Relaxed structures: amorphous SiO2/HfO2 with an oxide layer of 75% Ba and 25% Mo

Each slab has the added oxide between SiO2 below and HfO2 above. Learned potentials melted, quenched and relaxed it. DFT then relaxed only its middle, for up to 12 steps.

A slab (Ba6Hf24Mo2O108Si24), relaxed in r2SCAN:
164
Lattice="10.5 0 0 0 10.5 0 0 0 30" pbc="T T F"
O 1.267 0.123 5.222
O 0.49 7.967 5.327
O 6.557 0.323 5.416
O 2.345 2.781 5.394
O 3.813 0.568 5.534
O 9.202 10.196 5.463
O 9.549 5.747 5.715
O 5.148 8.707 5.823
Si 0.176 9.542 5.794
Si 2.338 1.19 5.851
O 1.743 5.409 5.879
O 7.135 4.186 6.04
O 4.388 4.452 6.107
Si 0.481 6.482 6.112
O 7.004 6.656 6.136
Si 5.132 10.328 6.079
Si 2.765 4.144 6.249
Si 7.849 10.387 6.347
Si 8.097 5.47 6.416
Si 6.256 7.944 6.754
Si 5.749 4.013 6.931
O 7.51 8.94 7.018
O 1.971 1.234 7.435
O 0.181 9.492 7.408
O 5.652 2.505 7.484
O 7.8 0.941 7.609
O 5.297 0.058 7.705
O 0.517 6.892 7.686
O 2.685 3.723 7.819
O 8.501 5.274 7.991
O 5.387 7.601 8.085
Si 6.307 1.23 8.256
O 5.978 4.854 8.321
Si 0.326 8.301 8.476
Si 2.272 2.344 8.565
Si 7.317 5.204 9.131
O 3.624 2.151 9.542
O 0.998 2.509 9.522
O 9.567 7.999 9.457
O 1.539 8.788 9.456
Si 5.541 7.501 9.694
O 6.416 1.075 9.858
O 6.869 6.557 9.913
O 7.553 4.037 10.239
O 5.905 8.966 10.301
O 4.184 6.989 10.436
O 8.364 9.93 10.605
Si 6.797 10.236 10.723
Si 9.236 8.606 10.924
O 1.709 0.532 11.012
Si 1.561 9.44 10.958
Si 1.16 2.084 11.098
Si 3.936 2.694 11.051
O 5.048 3.943 11.257
Si 6.695 3.966 11.624
O 0.133 9.014 11.642
O 2.454 3.027 11.653
O 2.804 8.808 11.77
Si 3.404 7.294 11.873
O 8.386 7.625 11.887
O 4.514 1.568 12.047
O 10.39 2.261 11.979
O 2.068 6.347 12.234
O 6.534 0.025 12.298
O 6.869 2.618 12.51
O 7.26 5.217 12.508
Si 5.857 1.382 12.947
O 9.912 5.778 12.93
Si 8.369 6.377 12.962
O 4.451 7.084 13.052
Si 0.941 6.17 13.452
Ba 3.977 4.774 14.09
Ba 10.046 2.882 14.22
O 0.832 7.631 14.247
Ba 6 8.726 14.263
O 1.382 4.97 14.421
O 7.942 6.931 14.39
O 5.555 1.11 14.465
O 2.214 10.472 14.887
O 7.472 3.366 15.011
O 9.974 10.169 15.038
Mo 0.982 9.266 15.234
O 4.204 8.742 16.107
O 4.025 5.62 16.366
Ba 4.293 0.672 16.746
Mo 7.699 3.511 16.71
O 9.403 4.003 16.756
Ba 8.819 6.964 16.81
O 1.063 8.779 16.939
O 6.748 4.95 17.244
Hf 4.541 7.243 17.247
O 7.193 1.912 17.387
O 6.591 8.051 17.404
Ba 1.743 4.877 17.962
O 2.972 7.253 18.583
O 2.928 2.668 18.725
O 0.163 7.029 18.886
O 2.771 10.277 18.919
O 0.239 2.882 18.995
O 5.471 3.185 19.114
O 0.223 10.273 19.107
O 5.453 10.31 19.076
O 7.931 10.262 19.07
O 5.373 6.708 19.16
Hf 1.481 8.597 19.214
O 7.977 3.542 19.412
Hf 6.523 4.967 19.368
O 7.996 6.36 19.406
Hf 6.736 8.6 19.364
Hf 1.538 1.397 19.474
Hf 6.823 1.517 19.48
O 3.014 4.985 20.371
Hf 3.991 3.18 20.496
Hf 9.582 3.139 20.561
Hf 3.938 6.745 20.597
Hf 9.562 6.839 20.57
Hf 4.069 10.221 20.606
Hf 9.334 10.22 20.586
O 2.858 8.489 20.794
O 8.244 8.472 20.756
O 8.261 1.49 20.858
O 2.906 1.447 20.976
O 10.339 4.989 21.026
O 0.264 8.515 21.028
O 5.427 8.525 21.014
O 0.247 1.441 21.117
O 5.457 1.461 21.052
O 5.507 4.98 21.098
O 4.265 3.238 22.73
O 9.519 3.232 22.724
O 4.263 6.732 22.715
O 9.511 6.736 22.728
O 4.266 10.228 22.723
O 9.512 10.227 22.73
O 1.543 3.23 22.923
O 6.792 3.235 22.918
O 1.537 6.732 22.916
O 6.79 6.735 22.927
O 1.54 10.23 22.918
O 6.791 10.236 22.931
Hf 0.428 1.48 23.209
Hf 5.679 1.484 23.214
Hf 0.427 4.981 23.207
Hf 5.676 4.985 23.208
Hf 0.422 8.482 23.212
Hf 5.678 8.483 23.208
Hf 3.011 3.232 24.312
Hf 8.263 3.234 24.307
Hf 3.013 6.731 24.3
Hf 8.261 6.733 24.315
Hf 3.011 10.229 24.305
Hf 8.263 10.233 24.317
O 1.865 1.479 24.736
O 4.305 1.481 24.681
O 7.116 1.49 24.742
O 9.556 1.483 24.68
O 1.865 4.983 24.733
O 4.305 4.988 24.68
O 7.114 4.982 24.737
O 9.556 4.985 24.68
O 1.864 8.481 24.732
O 4.304 8.478 24.676
O 7.113 8.484 24.742
O 9.555 8.484 24.69

A slab (Ba6Hf24Mo2O108Si24), relaxed in r2SCAN:
164
Lattice="10.5 0 0 0 10.5 0 0 0 30" pbc="T T F"
O 7.506 3.908 5.141
O 5.923 6.235 5.331
O 10.264 2.8 5.419
Si 8.931 3.667 5.927
Si 6.281 4.722 5.902
O 1.143 0.468 6.049
O 4.933 3.802 5.974
O 3.517 6.931 5.96
O 5.306 8.948 5.973
O 2.437 2.69 6.055
O 9.44 5.187 6.237
Si 5.055 7.336 6.197
O 4.754 1.205 6.267
Si 0.943 2.064 6.334
O 1.452 8.335 6.455
Si 3.985 2.627 6.604
O 1.377 5.684 6.78
Si 4.836 10.209 6.931
Si 2.263 7.018 6.963
Si 1.723 9.815 7.034
O 8.547 2.899 7.31
O 6.855 5.044 7.392
O 3.308 9.922 7.359
Si 10.419 5.594 7.459
O 5.298 7.05 7.784
O 0.447 2.175 7.904
O 3.798 2.827 8.208
O 10.167 6.987 8.235
O 5.816 10.239 8.237
Si 6.586 6.3 8.376
O 7.691 7.498 8.441
Si 9.658 3 8.489
O 2.628 7.058 8.544
O 1.031 9.946 8.455
O 10.247 4.505 8.641
Si 9.073 7.496 9.304
O 6.095 2.954 9.62
Si 4.489 2.578 9.664
O 8.86 2.553 9.831
O 6.013 5.723 9.777
O 9.638 8.893 9.836
Si 5.296 10.172 9.762
Si 3.16 7.771 9.913
O 4.222 8.985 9.855
Si 0.649 9.479 9.954
O 4.423 1.004 10.11
O 8.893 6.481 10.512
O 1.781 8.407 10.516
Si 7.408 2.948 10.579
O 3.559 3.349 10.707
O 6.526 10.027 10.774
O 0.579 0.188 11.02
O 3.942 6.798 10.962
O 7.764 4.322 11.312
Si 5.37 6.021 11.26
O 7.14 1.909 11.766
Si 8.144 5.857 11.819
O 6.692 6.63 12.018
Si 7.154 0.296 12.105
O 8.717 10.469 12.194
Ba 10.435 3.326 12.348
Si 3.567 3.824 12.311
O 4.904 4.833 12.258
Si 10.315 10.359 12.52
O 2.176 4.55 12.624
Ba 3.364 0.081 12.977
O 9.189 5.691 12.976
O 0.215 8.922 12.986
O 6.172 0.078 13.339
O 3.941 2.595 13.273
O 0.412 1.049 13.435
Ba 1 6.789 13.751
O 6.258 8.202 14.632
O 2.705 8.928 14.705
O 9.272 3.232 14.755
O 8.239 0.143 14.985
Ba 5.867 2.683 15.082
Mo 6.77 9.714 15.37
O 9.885 5.776 15.796
O 5.501 0.312 15.888
Ba 10.471 0.684 15.983
Mo 9.486 4.158 16.227
Si 2.638 8.586 16.247
O 2.16 6.906 16.317
Ba 5.722 6.436 16.526
O 0.463 3.367 16.925
O 4.56 4.031 16.908
O 7.469 8.915 16.921
O 7.829 3.986 16.965
O 1.369 9.276 17.021
O 4.047 8.636 17.058
Si 1.568 6.596 17.79
O 0.103 7.133 18.244
O 1.992 5.21 18.52
O 6.148 2.396 18.729
O 9.482 2.237 18.762
O 2.582 2.613 18.848
Hf 4.489 3.573 18.784
O 9.549 4.793 18.848
O 2.534 7.561 18.794
O 5.972 7.657 18.814
O 9.551 9.903 18.812
O 6.16 4.971 18.893
Hf 7.617 9.003 18.938
O 5.962 10.187 18.886
Hf 0.734 3.473 19.077
Hf 4.306 8.923 19.132
Hf 0.879 8.987 19.135
O 2.591 10.175 19.065
Hf 7.814 3.582 19.172
O 8.074 7.37 20.088
Hf 9.705 6.198 20.312
Hf 6.098 6.294 20.342
Hf 9.517 0.923 20.357
Hf 6.042 1.063 20.389
Hf 2.628 1.156 20.41
Hf 2.588 6.236 20.446
O 0.76 2.103 20.574
O 4.374 2.183 20.551
O 4.192 4.893 20.58
O 0.804 7.446 20.644
O 4.271 7.435 20.608
O 7.814 2.161 20.661
O 0.87 4.814 20.789
O 7.833 4.91 20.823
O 0.722 10.129 20.835
O 7.784 10.106 20.759
O 4.351 10.158 20.866
O 2.557 0.762 22.485
O 6.058 0.766 22.485
O 9.558 0.761 22.486
O 2.556 6.009 22.469
O 6.054 6.013 22.468
O 9.56 6.01 22.472
O 2.557 3.48 22.67
O 6.059 3.484 22.672
O 9.561 3.48 22.668
O 2.557 8.735 22.676
O 6.059 8.738 22.68
O 9.557 8.734 22.676
Hf 7.811 4.596 22.949
Hf 0.809 4.596 22.951
Hf 4.307 4.596 22.951
Hf 0.807 9.848 22.968
Hf 4.307 9.848 22.967
Hf 7.809 9.85 22.969
Hf 2.558 2.011 24.067
Hf 6.059 2.014 24.067
Hf 9.56 2.014 24.067
Hf 2.556 7.255 24.058
Hf 6.057 7.256 24.058
Hf 9.557 7.258 24.059
O 0.811 0.715 24.444
O 4.309 0.714 24.443
O 7.809 0.716 24.444
O 0.811 5.96 24.428
O 4.306 5.959 24.426
O 7.806 5.961 24.422
O 0.808 3.158 24.486
O 4.307 3.157 24.483
O 7.811 3.159 24.482
O 0.805 8.402 24.489
O 4.306 8.4 24.488
O 7.808 8.402 24.491

A slab (Ba6Hf24Mo2O108Si24), relaxed in r2SCAN:
164
Lattice="10.5 0 0 0 10.5 0 0 0 30" pbc="T T F"
O 0.204 5.249 5.237
O 2.096 7.242 5.37
O 9.776 2.42 5.492
O 7.091 1.838 5.637
O 10 7.893 5.592
O 7.37 8.236 5.575
O 4.869 7.239 5.706
O 8.949 10.359 5.701
Si 0.604 6.722 5.857
Si 8.625 1.405 6.123
Si 10.411 3.842 6.074
O 4.255 3.054 6.242
Si 3.409 7.758 6.215
Si 8.78 8.806 6.174
O 3.461 9.398 6.239
Si 6.324 7.329 6.428
Si 5.748 2.313 6.525
O 7.015 5.874 6.617
O 1.421 3.504 6.657
O 5.224 0.851 7.046
O 9.135 4.276 6.986
O 2.651 1.291 7.233
Si 2.862 2.906 7.163
Si 3.783 0.12 7.27
O 6.499 3.457 7.397
Si 7.624 4.631 7.441
O 0.657 6.54 7.475
O 3.221 7.095 7.693
O 8.755 1.414 7.767
O 8.639 8.682 7.822
O 6.136 8.044 7.891
Si 1.826 6.92 8.516
O 3.176 3.6 8.622
O 3.758 9.966 8.731
Si 7.291 8.768 8.781
O 7.843 4.937 9.005
O 7.026 10.352 9.029
Si 8.281 0.922 9.257
O 1.621 8.371 9.27
O 1.895 5.737 9.59
O 7.653 2.331 9.803
Si 2.721 4.395 9.936
Si 2.836 9.294 9.854
Si 7.764 3.873 10.24
O 7.447 8.134 10.242
O 9.182 0.379 10.446
O 4.034 4.862 10.724
O 1.813 3.426 10.844
O 3.749 8.316 10.776
O 2.269 10.477 10.837
O 6.414 3.848 11.172
O 8.996 4.174 11.219
O 6.068 6.33 11.374
O 4.626 1.214 11.525
Si 5.342 4.937 11.634
Si 6.898 7.655 11.675
Si 3.275 0.639 12.027
Si 4.146 8.41 12.347
Ba 6.888 1.299 12.363
Si 1.69 3.212 12.444
O 5.78 8.633 12.404
Ba 0.097 10.017 12.528
O 8.176 7.538 12.613
O 2.325 1.738 12.794
Si 9.307 4.024 12.825
O 0.156 3.088 12.9
O 3.427 9.747 12.966
O 3.612 7.07 13.105
O 2.367 4.506 13.152
O 4.922 4.795 13.196
O 9.719 5.503 13.348
O 8.134 3.32 13.629
Si 3.522 5.519 13.717
Si 9.105 6.936 13.858
O 10.188 8.078 14.127
O 5.794 0.676 14.723
O 0.808 0.454 14.919
O 8.223 6.671 15.167
O 3.396 5.617 15.281
O 8.245 0.561 15.84
O 3.326 0.554 16.115
Ba 7.833 4.354 16.111
Mo 6.566 0.601 16.269
Mo 1.625 0.528 16.446
Ba 4.111 7.722 16.556
Ba 9.081 8.575 16.639
Ba 3.772 3.534 16.712
O 6.18 2.223 17.035
O 6.212 9.47 17.003
O 1.221 2.203 17.064
O 5.843 5.702 17.133
O 1.154 9.372 17.119
O 7.515 0.548 18.829
O 7.489 4.029 18.823
O 2.271 4.163 18.838
O 7.512 7.624 18.814
O 10.273 0.535 18.948
O 2.256 0.55 18.855
O 10.266 4.124 18.938
O 2.285 7.46 18.855
O 10.257 7.523 18.911
O 5.011 0.57 18.999
O 4.953 3.919 18.988
Hf 6.246 5.821 19.047
O 4.98 7.666 18.956
Hf 1.021 2.332 19.211
Hf 6.304 2.295 19.279
Hf 1.087 9.293 19.261
Hf 6.301 9.336 19.278
Hf 1.06 5.811 19.376
Hf 3.637 0.569 20.449
Hf 8.903 0.56 20.428
Hf 8.855 4.076 20.418
Hf 8.853 7.549 20.434
Hf 3.631 4.064 20.488
Hf 3.65 7.541 20.476
O 2.49 2.331 20.624
O 7.77 5.816 20.59
O 7.76 2.305 20.688
O 2.526 9.289 20.676
O 7.76 9.319 20.697
O 2.465 5.805 20.803
O 4.998 5.809 20.822
O 5.021 2.291 20.937
O 10.273 2.316 20.867
O 10.273 5.826 20.927
O 5.034 9.31 20.923
O 10.286 9.289 20.881
O 3.873 0.557 22.581
O 9.124 0.558 22.579
O 3.873 4.057 22.582
O 9.123 4.056 22.577
O 3.873 7.556 22.578
O 9.122 7.562 22.578
O 1.152 0.561 22.774
O 6.402 0.554 22.779
O 1.151 4.06 22.776
O 6.4 4.053 22.776
O 1.151 7.562 22.771
O 6.401 7.558 22.777
Hf 0.037 2.31 23.062
Hf 5.286 2.304 23.065
Hf 0.037 5.811 23.059
Hf 5.287 5.806 23.064
Hf 0.034 9.311 23.06
Hf 5.286 9.306 23.065
Hf 2.62 0.558 24.165
Hf 7.874 0.556 24.167
Hf 2.623 4.059 24.167
Hf 7.874 4.055 24.163
Hf 2.621 7.559 24.162
Hf 7.873 7.559 24.165
O 3.917 2.307 24.539
O 9.168 2.31 24.535
O 3.919 5.811 24.538
O 9.169 5.811 24.532
O 3.912 9.306 24.533
O 9.165 9.311 24.535
O 1.476 2.311 24.591
O 6.727 2.307 24.592
O 1.477 5.811 24.586
O 6.729 5.805 24.587
O 1.47 9.31 24.59
O 6.722 9.307 24.598

A slab (Ba6Hf24Mo2O108Si24), relaxed in r2SCAN:
164
Lattice="10.5 0 0 0 10.5 0 0 0 30" pbc="T T F"
O 7.592 0.254 5.374
O 5.003 0.852 5.364
O 8.409 8.034 5.379
O 10.147 10.115 5.6
O 2.281 0.068 5.65
O 4.732 4.597 5.814
O 7.334 5.437 5.751
O 6.743 2.852 5.92
Si 8.635 9.6 5.901
Si 6.46 1.243 6.034
O 3.147 2.494 6.117
O 2.041 4.934 6.087
Si 3.574 0.929 6.162
O 9.927 5.965 6.184
Si 8.407 6.592 6.21
Si 6.264 4.363 6.369
Si 3.355 4.049 6.502
Si 0.918 10.482 6.548
Si 0.693 5.272 6.955
O 0.814 1.424 7.271
O 8.428 9.501 7.511
O 3.861 0.274 7.638
O 6.341 0.931 7.627
O 0.218 3.897 7.62
O 7.872 6.981 7.702
O 5.873 8.886 7.818
O 0.94 9.397 7.752
O 6.105 4.55 8.001
O 3.555 4.084 8.128
O 1.153 6.205 8.183
Si 7.405 8.448 8.206
Si 5.293 10.36 8.279
Si 0.314 2.493 8.361
O 9.287 2.164 8.754
Si 4.897 4.13 9.041
Si 0.946 9.166 9.352
O 4.687 2.629 9.572
O 1.279 2.421 9.671
Si 1.301 6.218 9.804
O 7.463 8.677 9.804
O 9.935 9.061 9.776
O 5.322 0.144 9.886
O 1.673 7.826 9.972
O 7.039 2.314 10.075
O 1.727 10.371 10.11
Si 8.602 2.087 10.237
O 5.007 5.136 10.31
Si 5.614 1.691 10.487
O 2.484 5.356 10.457
O 10.452 5.655 10.537
Si 8.668 9.418 10.709
O 8.679 0.561 10.82
Si 1.663 1.34 10.834
O 9.139 3.374 11.1
Si 3.78 5.238 11.455
O 3.082 1.458 11.578
Si 10.047 4.586 11.734
Ba 3.651 9.08 11.809
O 0.599 1.367 12.042
O 5.377 1.832 12.037
Ba 7.004 6.689 12.015
O 8.643 8.683 12.077
O 3.977 6.539 12.325
O 0.837 3.922 12.42
O 3.845 3.924 12.407
Si 3.903 2.302 12.844
O 5.84 8.791 12.841
O 9.247 5.431 12.87
Si 0.801 2.498 13.28
O 1.792 9.206 13.722
O 2.328 2.427 13.851
Ba 9.442 10.062 14.111
O 4.543 1.791 14.261
O 10.136 2.22 14.278
Si 5.837 8.486 14.4
Si 9.611 5.98 14.476
O 6.198 6.9 14.581
O 9.749 7.548 14.573
Ba 2.806 5.502 14.949
O 4.249 8.74 14.912
O 0.301 5.133 15.129
O 8.245 5.544 15.315
Mo 2.515 9.153 15.311
O 6.816 9.394 15.261
O 2.163 0.254 15.985
Hf 3.535 1.852 15.996
O 1.816 7.799 16.107
O 6.134 4.223 16.182
Mo 6.57 5.861 16.289
O 8.839 0.375 16.387
Ba 9.163 3.108 16.469
O 3.551 3.729 16.495
O 5.038 6.687 16.826
O 5.005 0.881 16.855
Hf 6.967 10.429 16.996
Ba 9.849 7.385 17.446
O 7.515 6.055 17.836
O 7.605 1.544 18.166
O 2.827 1.945 18.238
O 0.054 2.014 18.238
O 0.422 9.464 18.156
O 2.782 5.766 18.337
O 5.622 9.28 18.252
O 8.115 9.267 18.266
O 3.124 9.097 18.459
Hf 9.572 0.345 18.625
Hf 3.903 3.914 18.551
Hf 4.222 7.346 18.762
Hf 4.28 0.406 18.892
O 5.187 2.47 19.122
O 5.261 5.255 19.103
O 0.538 7.324 19.721
Hf 1.377 2.194 19.796
O 0.47 4.056 19.786
Hf 1.546 9.15 19.834
Hf 6.938 9.097 19.946
Hf 6.913 2.035 19.975
Hf 1.558 5.663 20
Hf 6.997 5.777 19.973
O 5.697 7.472 20.093
O 0.419 0.404 20.217
O 5.726 0.291 20.269
O 2.947 3.837 20.329
O 7.772 3.907 20.287
O 2.932 0.383 20.387
O 8.267 0.377 20.387
O 3.016 7.372 20.418
O 8.185 7.379 20.385
O 1.773 2.135 22.046
O 1.768 9.13 22.046
O 7.021 2.138 22.057
O 1.77 5.639 22.05
O 7.017 5.641 22.063
O 7.016 9.134 22.059
O 4.301 2.134 22.247
O 4.3 5.634 22.244
O 9.549 2.136 22.252
O 9.546 5.636 22.251
O 4.297 9.132 22.253
O 9.544 9.132 22.255
Hf 3.188 0.383 22.529
Hf 8.436 0.384 22.541
Hf 3.186 3.884 22.529
Hf 8.434 3.885 22.544
Hf 3.183 7.382 22.532
Hf 8.43 7.384 22.546
Hf 0.526 2.132 23.635
Hf 5.771 2.133 23.641
Hf 0.521 5.633 23.637
Hf 5.765 5.633 23.644
Hf 0.524 9.13 23.636
Hf 5.769 9.132 23.644
O 1.819 0.38 24
O 7.066 0.386 24.012
O 1.819 3.879 24.003
O 7.066 3.881 24.018
O 1.819 7.386 24.01
O 7.066 7.388 24.024
O 4.624 0.385 24.063
O 9.879 0.384 24.064
O 4.623 3.886 24.061
O 9.878 3.886 24.066
O 4.622 7.38 24.063
O 9.877 7.381 24.068

A slab (Ba6Hf24Mo2O108Si24), relaxed in r2SCAN:
164
Lattice="10.5 0 0 0 10.5 0 0 0 30" pbc="T T F"
O 1.678 7.81 5.156
O 2.26 10.498 5.389
O 1.025 2.388 5.599
O 9.948 6.637 5.622
O 1.518 5.007 5.654
O 4.038 8.484 5.808
O 7.526 5.428 5.927
Si 1.042 6.544 5.938
Si 2.509 8.99 5.914
Si 2.102 1.363 6.264
O 3.497 2.172 6.254
O 5.747 3.474 6.329
O 9.637 4.157 6.347
O 5.216 6.1 6.289
O 5.687 0.768 6.414
Si 0.705 3.779 6.374
Si 9.001 5.64 6.476
Si 6.244 4.941 6.775
Si 4.938 7.596 6.817
Si 4.978 2.168 6.869
O 6.199 8.6 7.089
O 1.365 6.654 7.537
O 2.074 9.091 7.467
Si 6.011 10.142 7.556
O 1.629 1.094 7.813
O 0.963 3.523 7.976
O 8.922 6.267 7.968
O 7.383 0.137 8.223
O 4.189 7.248 8.185
O 9.574 1.588 8.272
O 6.573 4.87 8.382
O 4.911 2.234 8.512
Si 1.471 7.997 8.462
Si 0.591 2.062 8.616
O 4.709 10.22 8.581
O 10.448 8.305 8.889
Si 8.236 1.189 9.091
Si 9.51 7.03 9.267
O 7.448 2.569 9.407
Si 4.668 0.985 9.556
Si 7.012 4.094 9.77
Si 3.903 7.314 9.758
O 2.324 7.848 9.817
O 10.447 5.942 10.081
O 0.71 2.096 10.218
O 3.825 5.76 10.188
O 8.389 7.581 10.34
O 8.678 0.387 10.408
O 3.349 1.112 10.482
O 8.316 4.65 10.585
O 5.849 0.711 10.656
O 4.722 8.187 10.768
O 5.841 4.221 10.872
Si 9.68 5.167 11.283
O 3.416 3.563 11.381
Si 4.405 4.857 11.377
Si 3.345 2.049 11.826
Si 0.486 2.363 11.787
Si 8.792 0.288 11.989
O 0.005 3.926 11.973
Si 8.511 7.715 11.972
Si 5.841 0.553 12.264
O 9.133 9.222 12.332
O 9.413 6.379 12.385
O 9.904 1.362 12.464
O 1.878 1.908 12.525
O 7.405 0.868 12.689
O 4.638 1.579 12.743
Ba 3.325 8.137 12.738
O 4.301 5.566 12.793
O 7.184 7.613 12.866
O 5.58 9.667 13.039
Si 6.373 8.498 13.993
O 5.128 7.684 14.611
O 3.167 10.304 14.623
O 0.417 0.272 15.034
O 7.301 9.2 15.095
O 2.225 2.649 15.183
Ba 4.223 5.244 15.322
Mo 2.014 0.894 15.412
Ba 7.365 1.338 15.534
O 6.46 3.852 15.735
Ba 9.612 9.151 16.749
Ba 0.628 4.028 16.813
O 8.745 5.072 16.808
Ba 4.482 9.168 16.752
O 2.268 6.052 17.116
O 2.263 0.619 17.154
O 5.663 0.792 17.186
O 9.208 1.151 17.215
Mo 7.124 4.531 17.23
O 5.955 5.927 17.326
O 7.058 3.042 18.296
O 0.221 7.755 18.836
O 0.646 2.49 18.932
O 4.095 7.694 18.904
O 3.874 2.425 18.977
O 7.58 7.816 18.992
Hf 5.6 1.188 19.095
O 0.414 5.215 19.11
Hf 2.306 6.385 19.073
O 0.498 10.397 19.055
O 3.96 10.375 19.11
O 7.523 0.227 19.194
Hf 9.402 1.177 19.158
O 4.039 5.193 19.174
O 7.532 5.297 19.207
Hf 2.259 1.189 19.365
Hf 5.721 6.508 19.437
Hf 9.227 6.568 19.559
O 9.105 2.747 20.437
O 5.811 2.686 20.623
Hf 0.521 3.826 20.583
Hf 3.955 3.762 20.578
Hf 7.433 3.845 20.644
O 2.204 7.907 20.566
Hf 0.484 9.037 20.566
Hf 3.979 9.02 20.591
Hf 7.482 9.217 20.576
O 5.76 7.947 20.835
O 2.222 2.619 20.875
O 2.211 5.152 20.963
O 9.242 7.927 20.977
O 2.223 10.421 21.025
O 5.708 10.445 20.988
O 9.289 10.45 21.007
O 5.752 5.218 21.067
O 9.258 5.192 21.102
O 0.489 4.042 22.71
O 3.986 4.04 22.707
O 7.489 4.04 22.708
O 0.489 9.296 22.695
O 3.988 9.29 22.696
O 7.485 9.293 22.697
O 0.488 1.321 22.892
O 3.987 1.317 22.891
O 7.488 1.317 22.894
O 0.488 6.567 22.89
O 3.988 6.564 22.902
O 7.489 6.565 22.9
Hf 2.237 0.202 23.178
Hf 5.736 0.201 23.176
Hf 9.238 0.204 23.177
Hf 2.237 5.45 23.191
Hf 9.239 5.45 23.192
Hf 5.738 5.45 23.192
Hf 0.488 2.783 24.29
Hf 3.988 2.783 24.286
Hf 7.488 2.783 24.288
Hf 0.489 8.038 24.277
Hf 3.988 8.039 24.283
Hf 7.489 8.039 24.283
O 2.237 9.329 24.649
O 5.736 9.33 24.65
O 9.234 9.329 24.646
O 2.238 1.633 24.709
O 5.736 1.634 24.707
O 9.238 1.634 24.711
O 2.239 4.076 24.663
O 5.737 4.076 24.661
O 9.237 4.076 24.665
O 2.233 6.889 24.712
O 5.738 6.889 24.715
O 9.242 6.89 24.712

A slab (Ba6Hf24Mo2O108Si24), relaxed in r2SCAN:
164
Lattice="10.5 0 0 0 10.5 0 0 0 30" pbc="T T F"
O 5.72 2.302 5.227
O 0.426 2.668 5.162
O 3.056 2.138 5.284
O 8.345 2.953 5.314
O 6.562 4.777 5.793
Si 6.883 3.196 5.922
Si 9.728 3.36 6.022
Si 4.426 1.811 6.075
Si 1.737 2.535 6.118
O 10.031 4.957 6.148
O 4.343 6.039 6.117
O 3.531 8.483 6.195
O 1.696 6.511 6.296
O 4.562 0.267 6.451
Si 3.181 6.99 6.697
Si 5.746 5.693 6.841
O 1.871 3.975 6.886
Si 0.891 5.282 6.988
O 1.403 1.349 7.194
O 6.633 6.939 7.329
Si 4.098 9.515 7.318
O 4.299 2.592 7.498
O 6.863 2.815 7.517
O 9.836 2.84 7.577
O 9.449 0.381 8.052
Si 0.095 1.511 8.149
O 5.412 4.876 8.203
O 5.341 8.984 8.207
Si 5.512 3.273 8.317
O 3.284 7.019 8.332
O 0.414 8.602 8.409
O 7.892 8.933 8.379
O 0.522 5.616 8.526
Si 6.588 8.017 8.534
O 2.936 9.624 8.47
Si 9.465 9.384 8.772
Si 2.063 8.333 8.952
O 0.685 1.313 9.644
O 5.407 2.923 9.9
O 1.569 3.631 9.863
Si 0.716 4.972 9.971
O 6.435 7.344 10.001
O 9.423 9.393 10.411
O 9.751 4.479 10.486
O 2.044 8.272 10.504
Si 1.552 2.216 10.674
O 3.184 1.956 10.808
O 7.104 4.931 10.939
Si 4.294 3.139 11.064
O 3.71 4.655 11.077
O 1.356 5.886 11.127
Si 7.064 6.547 11.236
O 8.083 2.174 11.257
Mo 8.436 3.792 11.535
O 8.56 7.104 11.585
Si 9.028 8.72 11.825
Si 2.687 5.498 12.026
O 0.954 1.967 12.116
Ba 2.134 9.791 12.273
O 7.623 9.359 12.351
O 3.465 6.865 12.484
O 5.871 0.802 12.63
O 4.808 3.046 12.621
O 6.15 6.564 12.568
O 5.014 8.88 12.833
O 10.196 8.725 12.908
Si 6.328 9.847 13.146
O 8.813 4.063 13.192
Si 4.85 7.307 13.162
O 2.084 4.801 13.319
Si 4.933 1.74 13.583
Ba 10.373 6.3 13.846
O 3.591 0.989 14.062
Ba 1.503 2.702 14.435
O 4.864 6.965 14.748
O 6.475 9.898 14.738
O 5.635 2.096 15.036
O 1.75 7.087 15.434
O 9.443 2.086 15.537
Hf 5.316 0.3 16.083
Ba 5.706 4.472 16.215
Si 4.74 7.707 16.23
O 4.044 9.147 16.184
O 3.092 3.976 16.326
O 0.234 4.827 16.308
O 9.161 7.49 16.579
O 6.313 7.961 16.65
Ba 0.825 9.095 16.625
Hf 2.105 5.794 16.787
Mo 9.796 2.006 17.208
O 4.027 6.583 17.152
O 1.086 1.935 17.313
Si 7.688 7.477 17.299
O 3.766 0.972 17.411
O 7.593 5.841 17.375
O 6.55 0.361 17.57
Hf 9.658 5.659 17.723
O 9.375 0.411 17.76
Hf 3.01 2.827 17.951
O 0.847 6.782 18.123
O 9.107 3.442 18.194
O 4.792 3.473 18.619
O 1.779 4.301 18.719
O 7.98 8.257 18.753
O 1.874 9.565 18.966
O 5.09 8.897 19.107
Hf 3.73 10.389 19.184
Hf 7.127 10.47 19.432
O 8.772 5.525 19.675
O 3.036 1.73 19.836
O 8.303 1.529 19.957
O 5.469 0.91 20.08
Hf 8.518 3.54 20.293
O 3.033 6.684 20.375
Hf 4.876 2.818 20.509
Hf 1.635 5.078 20.518
Hf 1.476 8.185 20.468
Ba 0.589 1.172 20.581
Hf 8.298 7.34 20.612
Hf 4.862 7.638 20.603
O 0.307 6.583 20.731
O 6.517 6.576 20.688
O 6.674 3.747 20.998
O 10.415 3.813 21.024
O 7.008 9.134 21.033
O 10.331 9.214 21.04
O 3.324 4.045 21.124
O 3.321 9.227 21.062
O 1.55 2.643 22.701
O 5.052 2.643 22.698
O 8.559 2.641 22.701
O 1.549 7.894 22.691
O 5.051 7.895 22.691
O 8.555 7.89 22.693
O 1.548 5.168 22.893
O 5.049 5.167 22.894
O 8.552 5.167 22.894
O 1.549 10.421 22.885
O 5.053 10.421 22.887
O 8.553 10.418 22.882
Hf 3.297 4.054 23.184
Hf 6.8 4.055 23.185
Hf 10.3 4.05 23.188
Hf 3.299 9.307 23.171
Hf 6.801 9.304 23.175
Hf 10.301 9.301 23.171
Hf 1.549 1.386 24.281
Hf 5.052 1.39 24.28
Hf 8.553 1.383 24.28
Hf 1.548 6.642 24.277
Hf 5.048 6.643 24.277
Hf 8.551 6.64 24.28
O 3.297 7.934 24.643
O 6.796 7.936 24.649
O 10.3 7.933 24.649
O 3.3 0.239 24.7
O 6.805 0.239 24.703
O 10.299 0.234 24.701
O 3.302 2.681 24.655
O 6.799 2.681 24.655
O 10.301 2.678 24.663
O 3.297 5.493 24.708
O 6.8 5.495 24.707
O 10.298 5.491 24.71
